Relaxed structures: Im-3m Nb(110) on P63/mmc Mg(0001)

11 cells of Nb(110) on 10 of Mg(0001), with [1-13] along [1-100]; the film is strained by +1.7% and −0.4% in the plane and −1.1% along its normal. The learned potential PET-MAD placed the film on the substrate, for up to three pairs of terminations. DFT then relaxed up to 6 Å on each side of the interface, with the rest of the substrate held and the rest of the film rigid, and the same atoms of each slab alone.

The interface (Mg50Nb55), relaxed in r2SCAN+rVV10:
105
Lattice="0 5.4417 0 -15.7088 0 0 0 0 35.84" pbc="T T F"
Mg -14.138 0.907 6.931
Mg -10.996 0.907 6.931
Mg -7.854 0.907 6.931
Mg -4.713 0.907 6.931
Mg -1.571 0.907 6.931
Mg -12.567 3.628 6.931
Mg -9.425 3.628 6.931
Mg -6.283 3.628 6.931
Mg -3.142 3.628 6.931
Mg 0 3.628 6.931
Mg -12.566 1.813 9.547
Mg -9.424 1.813 9.547
Mg -6.282 1.813 9.547
Mg -3.14 1.813 9.547
Mg 0.001 1.813 9.547
Mg -14.137 4.534 9.547
Mg -10.995 4.534 9.547
Mg -7.853 4.534 9.547
Mg -4.711 4.534 9.547
Mg -1.57 4.534 9.547
Mg -14.138 0.907 12.144
Mg -10.996 0.907 12.144
Mg -7.854 0.907 12.144
Mg -4.713 0.907 12.144
Mg -1.571 0.907 12.144
Mg -12.567 3.628 12.144
Mg -9.425 3.628 12.144
Mg -6.284 3.628 12.144
Mg -3.142 3.628 12.144
Mg 0 3.628 12.144
Mg -0.012 1.741 14.696
Mg -12.592 1.764 14.695
Mg -3.127 1.8 14.709
Mg -9.413 1.859 14.713
Mg -6.256 1.866 14.714
Mg -14.164 4.46 14.685
Mg -11.008 4.535 14.716
Mg -1.568 4.485 14.706
Mg -7.831 4.597 14.715
Mg -4.689 4.559 14.711
Mg -12.653 3.538 17.248
Mg -14.235 0.68 17.27
Mg -1.632 0.744 17.299
Mg -4.724 0.951 17.306
Mg -10.996 1.055 17.262
Mg -7.833 1.15 17.316
Mg -0.08 3.396 17.291
Mg -3.178 3.562 17.302
Mg -6.273 3.781 17.312
Mg -9.4 3.893 17.301
Nb -9.676 0.42 19.829
Nb -12.596 1.07 19.799
Nb -15.487 1.606 19.81
Nb -2.611 2.018 19.819
Nb -5.422 2.423 19.829
Nb -8.247 2.879 19.838
Nb -11.128 3.446 19.806
Nb -14.052 4.09 19.807
Nb -1.2 4.537 19.813
Nb -4.017 4.939 19.824
Nb -6.831 5.364 19.834
Nb -14.723 0.064 22.078
Nb -1.864 0.539 22.091
Nb -4.713 0.984 22.099
Nb -7.574 1.442 22.093
Nb -10.44 1.958 22.083
Nb -13.297 2.521 22.075
Nb -0.44 3.03 22.083
Nb -3.288 3.483 22.097
Nb -6.141 3.929 22.098
Nb -9.008 4.412 22.089
Nb -11.87 4.96 22.077
Nb -6.864 0.007 24.365
Nb -9.72 0.501 24.365
Nb -12.576 0.996 24.365
Nb -15.432 1.491 24.365
Nb -2.58 1.986 24.365
Nb -5.436 2.48 24.365
Nb -8.292 2.975 24.365
Nb -11.148 3.47 24.365
Nb -14.004 3.964 24.365
Nb -1.152 4.459 24.365
Nb -4.008 4.954 24.365
Nb -14.716 0.007 26.689
Nb -1.863 0.501 26.689
Nb -4.72 0.996 26.689
Nb -7.576 1.491 26.689
Nb -10.432 1.986 26.689
Nb -13.288 2.48 26.689
Nb -0.435 2.975 26.689
Nb -3.291 3.47 26.689
Nb -6.148 3.964 26.689
Nb -9.004 4.459 26.689
Nb -11.86 4.954 26.689
Nb -6.86 0.004 28.895
Nb -9.716 0.499 28.895
Nb -12.572 0.994 28.895
Nb -15.428 1.488 28.895
Nb -2.576 1.983 28.895
Nb -5.432 2.478 28.895
Nb -8.288 2.972 28.895
Nb -11.144 3.467 28.895
Nb -14 3.962 28.895
Nb -1.147 4.457 28.895
Nb -4.004 4.951 28.895

The strained slab of Im-3m Nb(110) alone (Nb55), relaxed in r2SCAN+rVV10:
55
Lattice="0 5.4417 0 -15.7088 0 0 0 0 22.4" pbc="T T F"
Nb -9.707 0.483 6.672
Nb -12.564 0.978 6.672
Nb -15.42 1.472 6.672
Nb -2.567 1.967 6.672
Nb -5.423 2.462 6.672
Nb -8.28 2.957 6.672
Nb -11.136 3.451 6.672
Nb -13.992 3.946 6.672
Nb -1.139 4.441 6.672
Nb -3.995 4.935 6.672
Nb -6.851 5.43 6.672
Nb -1.855 0.485 8.878
Nb -4.711 0.98 8.878
Nb -7.567 1.474 8.878
Nb -10.423 1.969 8.878
Nb -13.279 2.464 8.878
Nb -0.427 2.958 8.878
Nb -3.283 3.453 8.878
Nb -6.139 3.948 8.878
Nb -8.995 4.443 8.878
Nb -11.851 4.937 8.878
Nb -14.707 5.432 8.878
Nb -9.711 0.484 11.198
Nb -12.567 0.979 11.198
Nb -15.423 1.474 11.198
Nb -2.57 1.969 11.198
Nb -5.427 2.463 11.198
Nb -8.283 2.958 11.198
Nb -11.139 3.453 11.198
Nb -13.995 3.947 11.198
Nb -1.142 4.442 11.198
Nb -3.999 4.937 11.198
Nb -6.855 5.431 11.198
Nb -1.854 0.484 13.522
Nb -4.71 0.979 13.522
Nb -7.566 1.474 13.522
Nb -10.422 1.969 13.522
Nb -13.279 2.463 13.522
Nb -0.426 2.958 13.522
Nb -3.282 3.453 13.522
Nb -6.138 3.947 13.522
Nb -8.994 4.442 13.522
Nb -11.851 4.937 13.522
Nb -14.707 5.431 13.522
Nb -9.707 0.482 15.728
Nb -12.563 0.977 15.728
Nb -15.419 1.471 15.728
Nb -2.566 1.966 15.728
Nb -5.422 2.461 15.728
Nb -8.279 2.955 15.728
Nb -11.135 3.45 15.728
Nb -13.991 3.945 15.728
Nb -1.138 4.44 15.728
Nb -3.994 4.934 15.728
Nb -6.851 5.429 15.728
